Relaxed point defects in SnO2 (P-3m1)

Each is one defect in a periodic cell, named by the atoms that it adds and removes. Nearby atoms may have rearranged, and its site needn't be the most stable one. Unless it was free, the lattice is the bulk crystal's, which may come from another functional.

One O vacancy (O35Sn18, charge +1, atomic moments summing to 0.7 μB), loosely relaxed in r2SCAN+rVV10:
53
Lattice="-9.5626 0 0 -4.7813 -8.2814 0 -4.7813 2.7605 8.9763" pbc="T T T"
Sn -9.564 -5.517 0.026
Sn -11.155 -2.759 0.021
Sn -7.972 -2.759 0.024
Sn -4.781 -2.751 0.053
Sn -6.369 -0.002 0.053
Sn -3.195 -0.003 0.059
O -11.188 -6.424 0.993
O -7.945 -6.427 1.004
O -9.564 -3.68 1.007
O -6.373 -3.707 0.999
O -3.188 -3.714 0.989
O -7.995 -0.902 0.997
O -1.568 -0.906 0.997
O -4.782 -0.922 1.051
O -14.342 -4.616 3.473
O -11.157 -4.603 3.481
O -7.963 -4.603 3.48
O -12.744 -1.843 3.465
O -9.559 -1.837 3.482
O -6.375 -1.842 3.469
O -11.14 0.927 3.472
O -7.979 0.925 3.478
O -4.779 0.922 3.468
Sn -15.935 -5.523 4.492
Sn -12.746 -5.522 4.493
Sn -9.558 -5.524 4.465
Sn -11.153 -2.762 4.468
Sn -7.964 -2.763 4.466
Sn -4.776 -2.764 4.468
Sn -9.561 -0.005 4.496
Sn -6.371 -0.004 4.472
Sn -3.181 -0.004 4.467
O -7.967 -6.451 5.476
O -14.34 -6.446 5.49
O -11.147 -6.449 5.477
O -12.746 -3.68 5.479
O -9.557 -3.686 5.475
O -6.368 -3.681 5.478
O -11.157 -0.927 5.481
O -7.96 -0.927 5.482
O -4.773 -0.926 5.46
O -17.557 -4.586 7.99
O -14.344 -4.602 8.032
O -11.135 -4.584 8.002
O -9.566 -1.867 7.996
O -15.911 -1.821 7.961
O -12.769 -1.827 7.976
O -14.346 0.896 7.965
O -11.154 0.926 8.028
O -7.975 0.928 8.028
Sn -11.197 -2.736 8.911
Sn -7.921 -2.733 8.881
Sn -4.781 2.709 8.894

One interstitial O atom (O37Sn18, charge -2), loosely relaxed in r2SCAN+rVV10:
55
Lattice="-9.5626 0 0 -4.7813 -8.2814 0 -4.7813 2.7605 8.9763" pbc="T T T"
Sn -9.558 0.003 0.345
O -6.356 -3.671 0.836
O -3.195 -3.671 0.831
O -4.776 -0.936 0.836
O -11.125 -6.426 0.853
O -7.987 -6.426 0.854
O -4.773 -6.169 0.916
O -9.556 -3.708 0.851
O -7.732 -1.052 0.921
O -1.822 -1.057 0.913
O -9.574 0.004 2.24
O -14.355 -4.572 3.63
O -7.99 -4.606 3.65
O -9.571 -2.108 3.564
O -12.784 -1.853 3.63
O -6.36 -1.854 3.632
O -4.791 0.936 3.649
O -11.399 1.056 3.561
O -7.745 1.055 3.564
O -11.153 -4.608 3.65
Sn -9.571 -0.002 4.136
Sn -15.961 -5.529 4.62
Sn -12.745 -5.527 4.62
Sn -14.352 -2.762 4.611
Sn -11.152 -2.771 4.62
Sn -7.991 -2.771 4.622
Sn -12.76 0.015 4.618
Sn -6.381 0.014 4.62
Sn -9.571 -5.521 4.7
O -14.351 -6.544 5.42
O -11.078 -0.872 5.421
O -8.058 -0.874 5.425
O -12.75 -3.687 5.627
O -6.388 -3.688 5.628
O -4.787 -0.916 5.627
O -11.147 -6.434 5.683
O -7.994 -6.434 5.683
O -9.571 -3.701 5.685
O -14.34 -4.603 7.83
O -15.939 -1.834 7.827
O -12.741 -1.832 7.83
O -9.559 -1.818 7.776
O -11.137 0.917 7.778
O -7.983 0.916 7.774
O -17.611 -4.647 8.038
O -11.07 -4.644 8.037
O -14.339 1.024 8.037
Sn -15.928 -5.533 8.842
Sn -12.75 -5.533 8.84
Sn -14.338 -2.759 8.848
Sn -11.14 -2.746 8.839
Sn -7.973 -2.746 8.836
Sn -12.73 0.007 8.839
Sn -9.558 0.002 8.758
Sn -6.384 0.005 8.833

One interstitial O atom (O37Sn18, charge -1, atomic moments summing to 0.9 μB), relaxed in r2SCAN+rVV10:
55
Lattice="-9.5626 0 0 -4.7813 -8.2814 0 -4.7813 2.7605 8.9763" pbc="T T T"
Sn -14.379 -8.136 0.218
O -11.171 -6.292 0.89
O -8.009 -6.296 0.883
O -4.815 -6.129 0.917
O -9.594 -3.556 0.895
O -6.388 -3.547 0.885
O -3.223 -3.543 0.877
O -1.805 -0.86 0.925
O -4.804 -0.794 0.878
O -7.823 -0.86 0.959
O -9.564 0.003 2.242
O -11.306 0.862 3.523
O -14.316 -4.725 3.586
O -11.125 -4.736 3.605
O -7.96 -4.733 3.597
O -9.533 -2.151 3.565
O -12.739 -1.987 3.592
O -6.339 -1.983 3.599
O -4.762 0.796 3.606
O -7.761 0.862 3.558
Sn -9.531 -0.144 4.265
Sn -15.93 -5.663 4.56
Sn -12.708 -5.664 4.587
Sn -9.54 -5.657 4.633
Sn -14.318 -2.905 4.566
Sn -11.126 -2.908 4.596
Sn -7.948 -2.909 4.601
Sn -12.736 -0.13 4.579
Sn -6.337 -0.131 4.605
O -11.077 -1.016 5.445
O -9.545 1.629 5.424
O -7.999 -1.024 5.463
O -12.726 -3.822 5.59
O -9.538 -3.829 5.628
O -6.35 -3.829 5.582
O -4.751 -1.063 5.586
O -6.335 1.714 5.632
O -3.17 1.71 5.608
O -9.591 -1.689 7.833
O -8.013 1.048 7.828
O -11.177 1.053 7.849
O -14.378 -4.457 7.871
O -15.965 -1.697 7.868
O -12.779 -1.69 7.875
O -17.615 -4.503 8.014
O -11.13 -4.496 7.996
O -14.364 1.134 8.034
Sn -9.59 0.139 8.827
Sn -15.955 -5.389 8.879
Sn -12.792 -5.387 8.855
Sn -14.372 -2.615 8.89
Sn -11.183 -2.61 8.858
Sn -8.002 -2.612 8.863
Sn -12.761 0.144 8.897
Sn -6.42 0.145 8.872

One interstitial Sn atom (O36Sn19, charge +4), loosely relaxed in r2SCAN+rVV10:
55
Lattice="-9.5626 0 0 -4.7813 -8.2814 0 -4.7813 2.7605 8.9763" pbc="T T T"
Sn -9.568 -5.516 0.035
Sn -4.786 -2.758 0.231
O -4.785 -6.683 0.871
O -8.176 -0.803 0.877
O -1.39 -0.801 0.877
O -11.215 -6.469 1.02
O -7.917 -6.47 1.017
O -6.417 -3.704 1.046
O -3.152 -3.703 1.05
O -9.567 -3.617 1.018
O -4.784 -0.875 1.049
Sn -9.564 0 2.239
O -11.196 -4.577 3.433
O -7.931 -4.576 3.435
O -4.783 0.876 3.433
O -14.343 -4.662 3.464
O -12.696 -1.81 3.464
O -6.431 -1.809 3.465
O -9.563 -1.597 3.61
O -10.951 0.804 3.605
O -8.177 0.803 3.604
Sn -9.561 -5.521 4.25
Sn -4.78 -2.763 4.448
Sn -15.927 -5.496 4.501
Sn -12.758 -5.497 4.5
Sn -11.182 -2.768 4.503
Sn -7.942 -2.766 4.506
Sn -12.766 -0.023 4.5
Sn -6.36 -0.022 4.502
Sn -9.565 -0.001 5.324
O -11.155 -6.444 5.392
O -7.964 -6.447 5.392
O -9.562 -3.687 5.395
O -12.773 -3.671 5.459
O -6.349 -3.67 5.458
O -4.78 -0.951 5.454
O -14.34 -6.319 5.672
O -11.264 -0.989 5.671
O -7.864 -0.984 5.67
O -17.428 -4.53 7.787
O -11.267 -4.535 7.788
O -14.352 0.8 7.786
O -14.349 -4.568 8.005
O -15.918 -1.849 7.999
O -12.78 -1.849 8.001
Sn -9.564 -5.517 8.134
O -9.567 -1.832 8.064
O -11.165 0.928 8.066
O -7.973 0.925 8.066
Sn -15.925 -5.495 8.959
Sn -12.771 -5.497 8.957
Sn -17.509 -2.751 8.956
Sn -11.187 -2.753 8.953
Sn -15.934 -0.023 8.958
Sn -12.765 -0.022 8.957

One interstitial Sn atom (O36Sn19, charge +2), loosely relaxed in r2SCAN+rVV10:
55
Lattice="-9.5626 0 0 -4.7813 -8.2814 0 -4.7813 2.7605 8.9763" pbc="T T T"
Sn -6.376 -5.553 0.03
Sn -12.764 -5.549 0.038
Sn -11.145 -2.738 0.043
Sn -7.998 -2.74 0.026
Sn -6.408 0.007 0.036
Sn -3.164 0.005 0.044
Sn -4.787 -2.766 0.657
O -11.15 -6.435 0.965
O -7.987 -6.434 0.969
O -9.567 -3.698 0.964
O -4.79 -6.423 1.076
O -6.472 -3.737 1.127
O -3.108 -3.735 1.143
O -7.953 -0.937 1.077
O -1.631 -0.941 1.093
O -4.788 -0.826 1.139
Sn -9.565 0 2.24
O -11.241 -4.542 3.339
O -4.778 0.824 3.345
O -7.875 -4.542 3.353
O -9.558 -1.853 3.407
O -11.173 0.937 3.406
O -7.937 0.942 3.389
O -14.344 -4.58 3.517
O -12.762 -1.845 3.52
O -6.36 -1.847 3.513
Sn -9.561 -5.513 3.819
Sn -12.766 -5.541 4.439
Sn -11.145 -2.73 4.447
Sn -12.719 -0.004 4.45
Sn -6.404 -0.005 4.441
Sn -15.913 -5.54 4.454
Sn -7.972 -2.727 4.452
Sn -14.341 -2.758 4.62
O -11.005 -6.351 5.381
O -8.117 -6.354 5.398
O -9.562 -3.861 5.398
O -12.695 -3.711 5.471
O -6.419 -3.706 5.479
O -4.782 -0.86 5.472
O -14.334 -6.425 5.561
O -11.177 -0.935 5.564
O -7.949 -0.924 5.561
Sn -9.564 -0.001 6.478
Sn -9.563 -5.515 6.973
O -17.514 -4.583 7.899
O -11.18 -4.596 7.9
O -14.358 0.908 7.898
O -14.346 -4.659 7.987
O -15.995 -1.808 7.988
O -12.711 -1.814 7.979
O -9.566 -1.66 8.061
O -11.012 0.836 8.061
O -8.123 0.833 8.073
Sn -14.351 -2.763 8.841

One interstitial Sn atom (O36Sn19, charge +3, atomic moments summing to 0.8 μB), loosely relaxed in r2SCAN+rVV10:
55
Lattice="-9.5626 0 0 -4.7813 -8.2814 0 -4.7813 2.7605 8.9763" pbc="T T T"
Sn -9.566 -5.515 0.053
Sn -4.784 -2.755 0.208
O -4.785 -6.672 0.854
O -8.166 -0.805 0.859
O -1.399 -0.802 0.856
O -11.216 -6.468 1.023
O -7.915 -6.468 1.022
O -6.411 -3.7 1.041
O -3.155 -3.699 1.043
O -9.566 -3.612 1.023
O -4.783 -0.877 1.045
Sn -9.564 0.001 2.24
O -11.192 -4.581 3.44
O -7.936 -4.58 3.442
O -4.783 0.879 3.438
O -14.344 -4.668 3.46
O -12.694 -1.812 3.46
O -6.433 -1.811 3.46
O -9.564 -1.608 3.628
O -10.962 0.806 3.623
O -8.168 0.805 3.625
Sn -9.563 -5.525 4.275
Sn -4.782 -2.764 4.427
Sn -15.931 -5.502 4.509
Sn -12.756 -5.502 4.508
Sn -11.18 -2.771 4.512
Sn -7.947 -2.769 4.514
Sn -12.767 -0.022 4.508
Sn -6.361 -0.021 4.507
O -11.149 -6.441 5.41
O -7.976 -6.442 5.413
O -9.563 -3.7 5.42
O -4.783 -0.958 5.449
Sn -9.566 -0.006 5.368
O -12.781 -3.669 5.454
O -6.345 -3.669 5.453
O -14.341 -6.308 5.676
O -11.279 -0.998 5.678
O -7.849 -0.993 5.677
O -17.412 -4.521 7.78
O -11.281 -4.526 7.781
O -14.351 0.789 7.782
O -14.347 -4.561 8.009
O -15.911 -1.85 8.004
O -12.784 -1.849 8.005
O -9.565 -1.819 8.039
O -11.153 0.923 8.045
O -7.98 0.922 8.049
Sn -9.564 -5.512 8.09
Sn -11.183 -2.75 8.945
Sn -7.949 -2.749 8.947
Sn -12.761 -0.017 8.95
Sn -15.924 -5.497 8.951
Sn -12.769 -5.498 8.951
Sn -6.372 -0.017 8.951

O in place of one Sn atom (O37Sn17, charge -4), loosely relaxed in r2SCAN+rVV10:
54
Lattice="-9.5626 0 0 -4.7813 -8.2814 0 -4.7813 2.7605 8.9763" pbc="T T T"
Sn -11.122 -2.824 0
Sn -8.024 -2.828 0.004
Sn -6.473 -0.155 0.018
Sn -3.121 -0.154 0.012
O -6.362 -3.857 0.929
O -3.221 -3.853 0.921
O -4.794 -1.07 0.927
O -11.133 -6.553 1.032
O -8.016 -6.556 1.033
O -9.572 -3.871 1.046
O -7.673 -1.263 1.186
O -1.921 -1.26 1.179
O -4.792 -6.244 1.306
O -14.306 -7.716 1.521
O -9.556 -1.885 3.247
O -12.511 -7.118 3.399
O -6.596 -7.118 3.379
O -11.136 -4.512 3.543
O -7.979 -4.51 3.538
O -14.333 -4.447 3.549
O -12.811 -1.729 3.532
O -6.297 -1.725 3.532
Sn -9.553 0.166 3.585
O -4.778 1.053 3.604
Sn -11.136 -2.622 4.389
Sn -7.97 -2.621 4.385
Sn -12.736 -5.415 4.534
Sn -6.372 -5.413 4.518
Sn -3.167 0.123 4.537
Sn -9.557 -5.397 4.624
Sn -4.772 -2.647 4.557
Sn -6.378 0.121 4.555
O -14.34 -6.49 5.207
O -8.102 -0.758 5.194
O -11.001 -0.748 5.18
O -9.551 -3.5 5.45
O -12.707 -3.559 5.484
O -6.398 -3.562 5.479
O -4.767 -0.814 5.529
O -11.158 -6.326 5.568
O -7.945 -6.326 5.555
O -17.403 -4.642 7.928
O -11.307 -4.646 7.931
O -9.578 -2.032 7.941
O -14.354 0.614 7.915
O -11.165 0.766 7.879
O -7.989 0.767 7.876
O -14.36 -4.744 7.98
O -15.933 -1.952 7.96
O -12.776 -1.955 7.962
Sn -17.521 -2.937 8.926
Sn -11.19 -2.942 8.931
Sn -9.576 -0.133 8.892
Sn -14.356 -2.9 8.966

O in place of one Sn atom (O37Sn17, charge -1, atomic moments summing to 0.9 μB), loosely relaxed in r2SCAN+rVV10:
54
Lattice="-9.5626 0 0 -4.7813 -8.2814 0 -4.7813 2.7605 8.9763" pbc="T T T"
Sn -7.865 -8.238 0.023
O -14.011 -7.713 0.043
Sn -9.533 -5.455 0.023
Sn -1.491 -2.566 0.006
Sn -6.333 -0.001 0.191
O -4.685 -6.547 0.879
O -6.335 -3.708 0.887
O -11.193 -6.373 1.017
O -7.924 -6.355 0.99
O -9.54 -3.662 1.044
O -3.169 -3.612 0.996
O -4.713 -0.908 1.054
O -1.737 -0.928 1.117
O -7.754 -1.007 1.19
O -14.37 -4.666 3.492
O -11.183 -4.666 3.533
O -8.008 -4.667 3.509
O -12.786 -1.903 3.508
O -9.599 -1.906 3.467
O -6.389 -1.905 3.492
O -11.195 0.882 3.479
O -7.983 0.89 3.49
O -4.815 0.887 3.51
Sn -7.999 -2.816 4.442
Sn -9.592 -0.057 4.418
Sn -15.967 -5.579 4.488
Sn -12.777 -5.577 4.534
Sn -14.375 -2.82 4.492
Sn -11.187 -2.815 4.472
Sn -6.401 -0.056 4.498
Sn -3.216 -0.058 4.478
Sn -9.592 -5.577 4.559
O -8.007 -0.981 5.441
O -14.377 -6.515 5.468
O -11.191 -6.513 5.504
O -7.978 -6.504 5.49
O -12.792 -3.729 5.485
O -9.578 -3.711 5.484
O -6.417 -3.741 5.489
O -11.167 -0.972 5.459
O -4.81 -0.981 5.463
O -11.34 -4.455 7.793
O -12.79 -1.763 7.913
O -9.499 -1.827 7.945
O -14.294 0.825 7.883
O -7.97 0.96 7.931
O -15.895 -1.773 7.974
O -11.12 1.013 7.984
O -17.704 -4.58 8.116
O -14.399 -4.569 8.078
Sn -11.193 -2.722 8.769
Sn -12.777 0.11 8.946
Sn -9.53 0.066 8.948
Sn -7.882 -2.596 8.965

O in place of one Sn atom (O37Sn17, charge -3, atomic moments summing to 0.9 μB), loosely relaxed in r2SCAN+rVV10:
54
Lattice="-9.5626 0 0 -4.7813 -8.2814 0 -4.7813 2.7605 8.9763" pbc="T T T"
Sn -9.569 -5.618 0
Sn -11.112 -2.786 0.007
Sn -8.024 -2.787 0.01
O -6.364 -3.846 0.938
O -3.207 -3.842 0.936
O -4.785 -1.035 0.938
O -11.135 -6.523 1.02
O -8.001 -6.523 1.02
O -9.568 -3.826 1.053
O -7.694 -1.168 1.182
O -1.876 -1.163 1.181
O -4.793 -6.399 1.295
O -9.559 0.454 1.496
O -9.56 -1.889 3.279
O -12.576 -7.161 3.381
O -6.544 -7.161 3.378
O -14.339 -4.478 3.53
O -11.137 -4.534 3.534
O -7.984 -4.533 3.534
O -12.8 -1.753 3.516
O -6.317 -1.753 3.515
O -4.779 1.04 3.566
Sn -9.559 0.117 3.794
Sn -11.146 -2.656 4.404
Sn -7.969 -2.655 4.401
Sn -12.741 -5.429 4.515
Sn -6.375 -5.428 4.509
Sn -4.776 -2.668 4.538
Sn -6.374 0.098 4.508
Sn -3.18 0.099 4.506
Sn -9.56 -5.423 4.615
O -11.022 -0.774 5.215
O -8.091 -0.778 5.219
O -14.341 -6.487 5.253
O -11.174 -6.362 5.535
O -7.941 -6.36 5.531
O -12.72 -3.58 5.479
O -6.392 -3.58 5.477
O -9.556 -3.527 5.457
O -4.775 -0.829 5.503
O -17.396 -4.621 7.908
O -11.305 -4.624 7.91
O -14.349 0.665 7.93
O -11.157 0.786 7.912
O -7.983 0.788 7.914
O -14.354 -4.705 7.977
O -9.57 -2.015 7.969
O -15.918 -1.907 7.955
O -12.785 -1.908 7.955
Sn -17.492 -2.908 8.885
Sn -11.21 -2.907 8.883
Sn -9.57 -0.111 8.935
Sn -11.228 2.645 8.964
Sn -7.914 2.646 8.963

O in place of one Sn atom (O37Sn17, charge +1, atomic moments summing to 2.5 μB), loosely relaxed in r2SCAN+rVV10:
54
Lattice="-9.5626 0 0 -4.7813 -8.2814 0 -4.7813 2.7605 8.9763" pbc="T T T"
Sn -9.563 -5.558 0.006
Sn -6.378 -0.03 0.071
Sn -7.927 -2.795 0.196
O -7.95 -6.514 0.924
O -4.681 -0.943 0.937
O -1.408 -0.931 0.862
O -11.149 -6.451 1.022
O -4.808 -6.463 0.975
O -6.317 -3.769 1.035
O -9.608 -3.679 1.006
O -3.212 -3.741 1.002
O -7.788 -1.019 1.245
O -6.378 -1.828 3.441
O -14.34 -4.582 3.498
O -11.155 -4.573 3.526
O -7.979 -4.585 3.494
O -12.741 -1.828 3.485
O -9.579 -1.836 3.48
O -11.164 0.948 3.47
O -7.973 0.965 3.467
O -4.777 0.951 3.486
Sn -9.566 0.021 4.44
Sn -6.379 0.026 4.444
Sn -12.749 -5.502 4.497
Sn -9.563 -5.504 4.53
Sn -6.377 -5.504 4.489
Sn -11.154 -2.739 4.523
Sn -7.974 -2.741 4.479
Sn -4.778 -2.739 4.478
Sn -3.186 0.021 4.478
O -7.963 -0.897 5.442
O -14.343 -6.436 5.481
O -11.162 -6.446 5.491
O -7.96 -6.432 5.495
O -12.758 -3.659 5.513
O -9.546 -3.655 5.503
O -6.378 -3.649 5.476
O -11.152 -0.89 5.477
O -4.797 -0.9 5.468
O -11.291 -4.52 7.75
O -14.408 -4.608 7.938
O -9.548 -1.864 7.95
O -17.488 -4.656 7.996
O -15.937 -1.899 7.959
O -12.786 -1.78 8.034
O -7.918 0.866 7.966
O -11.204 0.885 8.053
O -14.412 1.061 8.11
Sn -12.766 -5.52 8.783
Sn -11.155 -2.802 8.901
Sn -17.549 -2.843 8.961
Sn -16.001 -0.143 8.973
Sn -9.567 -0.04 8.961
O -14.661 2.189 8.965

Sn in place of one O atom (O35Sn19, charge +4), loosely relaxed in r2SCAN+rVV10:
54
Lattice="-9.5626 0 0 -4.7813 -8.2814 0 -4.7813 2.7605 8.9763" pbc="T T T"
Sn -11.163 -8.264 0.042
Sn -9.572 -5.49 0.041
Sn -11.156 -2.746 0.032
Sn -7.988 -2.747 0.039
Sn -4.79 -2.737 0.047
Sn -7.979 -8.264 0.051
O -11.317 -6.368 0.87
O -7.839 -6.372 0.889
O -6.358 -3.806 0.882
O -3.217 -3.814 0.858
O -8.104 -0.799 0.861
O -1.476 -0.808 0.856
O -4.789 -0.905 1.048
O -9.574 -3.661 1.061
Sn -14.304 -6.475 2.219
O -12.723 -1.862 3.386
O -6.382 -1.855 3.396
O -4.777 0.918 3.395
O -7.858 -4.672 3.545
O -14.327 -4.833 3.589
O -11.252 -4.676 3.557
O -9.551 -1.731 3.561
O -10.954 1.006 3.586
O -8.132 1.003 3.604
Sn -9.55 -5.538 4.374
Sn -11.143 -2.778 4.383
Sn -7.957 -2.777 4.379
Sn -4.768 -2.752 4.418
Sn -6.34 -0.031 4.445
Sn -3.197 -0.031 4.423
Sn -15.965 -5.515 4.851
Sn -12.697 -5.512 4.876
Sn -9.552 -0.066 4.879
O -9.547 -3.704 5.4
O -4.763 -0.943 5.382
O -11.071 -6.532 5.521
O -8.021 -6.538 5.502
O -12.771 -3.593 5.511
O -6.325 -3.601 5.503
O -11.251 -0.961 5.517
O -7.857 -0.964 5.528
O -14.335 -6.458 5.773
O -17.564 -4.565 7.801
O -11.145 -4.56 7.821
O -9.579 -1.854 7.816
O -15.785 -1.731 7.848
O -14.35 0.751 7.841
O -12.906 -1.736 7.867
O -14.353 -4.573 8.039
O -11.173 0.938 8.035
O -7.974 0.94 8.03
Sn -9.573 -5.655 8.464
Sn -11.292 -2.669 8.527
Sn -7.847 -2.664 8.48

Sn in place of one O atom (O35Sn19, charge -2), loosely relaxed in r2SCAN+rVV10:
54
Lattice="-9.5626 0 0 -4.7813 -8.2814 0 -4.7813 2.7605 8.9763" pbc="T T T"
O -11.032 -6.514 0.91
O -8.097 -6.508 0.92
O -9.558 -3.683 0.947
O -6.368 -3.515 0.944
O -3.19 -3.533 0.942
O -7.849 -0.971 0.916
O -1.694 -0.968 0.925
O -4.776 -0.905 0.861
Sn -14.342 -6.453 1.924
O -12.742 -1.838 3.497
O -6.385 -1.84 3.5
O -4.782 0.909 3.522
O -11.224 -4.651 3.603
O -7.907 -4.653 3.604
O -9.567 -1.772 3.588
O -14.345 -4.72 3.713
O -8.02 0.957 3.741
O -11.117 0.952 3.76
Sn -9.566 -5.533 4.507
Sn -11.159 -2.77 4.493
Sn -7.971 -2.77 4.489
Sn -4.783 -2.767 4.474
Sn -12.768 -0.019 4.535
Sn -6.365 -0.019 4.532
Sn -9.567 -0.039 4.83
Sn -15.973 -5.518 4.866
Sn -12.721 -5.518 4.866
O -9.563 -3.684 5.476
O -4.784 -0.951 5.501
O -11.068 -6.488 5.598
O -8.062 -6.491 5.597
O -12.748 -3.596 5.568
O -6.38 -3.595 5.564
O -11.226 -0.989 5.578
O -7.908 -0.989 5.575
O -14.345 -6.461 5.764
O -17.45 -4.654 7.762
O -14.335 -4.593 7.791
O -11.218 -4.63 7.788
O -9.574 -1.709 7.785
O -11.156 0.927 7.809
O -7.96 0.933 7.814
O -15.934 -1.819 7.935
O -12.752 -1.821 7.941
O -14.342 0.905 7.936
Sn -15.921 -5.519 8.836
Sn -12.751 -5.514 8.847
Sn -9.55 -5.527 8.883
Sn -14.345 -2.773 8.891
Sn -11.163 -2.726 8.935
Sn -7.963 -2.741 8.903
Sn -12.731 0.019 8.915
Sn -9.557 0.032 8.855
Sn -6.389 0.018 8.925

Sn in place of one O atom (O35Sn19, charge +3, atomic moments summing to 0.7 μB), loosely relaxed in r2SCAN+rVV10:
54
Lattice="-9.5626 0 0 -4.7813 -8.2814 0 -4.7813 2.7605 8.9763" pbc="T T T"
Sn -9.572 -5.505 0.042
Sn -11.159 -2.756 0.037
Sn -7.989 -2.758 0.034
Sn -4.793 -2.765 0.023
Sn -6.386 0.001 0.014
Sn -3.206 -0.002 0.023
O -11.322 -6.382 0.849
O -3.225 -3.847 0.837
O -7.841 -6.392 0.871
O -6.357 -3.836 0.856
O -8.089 -0.816 0.858
O -1.502 -0.823 0.86
O -4.796 -0.926 1.023
O -9.575 -3.676 1.068
Sn -14.293 -6.43 2.23
O -12.715 -1.85 3.386
O -6.383 -1.844 3.403
O -4.773 0.937 3.393
O -14.325 -4.799 3.645
O -11.254 -4.667 3.58
O -7.852 -4.662 3.568
O -9.548 -1.717 3.575
O -10.953 1.026 3.624
O -8.121 1.02 3.647
Sn -9.548 -5.528 4.392
Sn -11.142 -2.763 4.394
Sn -7.955 -2.765 4.393
Sn -4.766 -2.74 4.427
Sn -6.341 -0.015 4.442
Sn -3.187 -0.013 4.409
Sn -15.967 -5.497 4.899
Sn -12.689 -5.494 4.931
Sn -9.549 -0.052 4.904
O -9.547 -3.689 5.413
O -4.757 -0.922 5.376
O -11.053 -6.527 5.537
O -8.03 -6.535 5.516
O -12.76 -3.56 5.534
O -6.335 -3.571 5.53
O -11.253 -0.952 5.525
O -7.852 -0.961 5.542
O -14.334 -6.448 5.81
O -17.507 -4.608 7.735
O -11.225 -4.615 7.738
O -9.577 -1.839 7.759
O -15.778 -1.736 7.848
O -12.911 -1.747 7.865
O -14.355 0.76 7.864
O -14.359 -4.581 8.019
O -11.174 0.913 8.013
O -7.978 0.911 8.012
Sn -7.853 -2.695 8.428
Sn -9.582 -5.623 8.471
Sn -11.283 -2.71 8.477

Sn in place of one O atom (O35Sn19, charge -1, atomic moments summing to 0.8 μB), loosely relaxed in r2SCAN+rVV10:
54
Lattice="-9.5626 0 0 -4.7813 -8.2814 0 -4.7813 2.7605 8.9763" pbc="T T T"
O -11.098 -6.484 0.937
O -7.961 -6.464 0.886
O -6.345 -3.667 0.881
O -3.206 -3.599 0.916
O -4.779 -0.914 0.912
O -9.554 -3.701 0.98
O -7.854 -1.003 0.97
O -1.716 -0.999 0.955
Sn -14.333 -6.434 1.977
O -6.376 -1.854 3.477
O -12.751 -1.84 3.483
O -4.77 0.942 3.481
O -11.228 -4.648 3.612
O -7.9 -4.647 3.619
O -9.563 -1.746 3.597
O -14.351 -4.706 3.75
O -8.058 0.99 3.723
O -11.082 0.986 3.757
Sn -9.564 -5.52 4.518
Sn -11.159 -2.758 4.459
Sn -7.967 -2.758 4.476
Sn -14.345 -2.749 4.506
Sn -6.363 -0.004 4.46
Sn -3.199 -0.004 4.493
Sn -15.976 -5.502 4.905
Sn -12.716 -5.503 4.898
Sn -9.564 -0.037 4.884
O -9.565 -3.665 5.478
O -7.872 -0.966 5.549
O -4.789 -0.912 5.461
O -11.07 -6.508 5.574
O -8.061 -6.499 5.595
O -12.739 -3.576 5.582
O -6.387 -3.576 5.59
O -11.248 -0.975 5.562
O -14.342 -6.45 5.799
O -9.563 -1.644 7.668
O -17.47 -4.675 7.813
O -11.232 -4.679 7.751
O -7.966 0.93 7.844
O -14.348 -4.591 7.873
O -15.908 -1.831 7.933
O -12.798 -1.816 7.895
O -11.165 0.931 7.865
O -14.341 0.89 7.974
Sn -11.125 -2.747 8.66
Sn -7.993 -2.735 8.787
Sn -15.934 -5.525 8.903
Sn -12.757 -5.528 8.88
Sn -14.337 -2.779 8.949
Sn -12.73 -0.013 8.939
Sn -9.559 0.034 8.872
Sn -6.392 -0.008 8.932
Sn -4.792 2.715 8.939
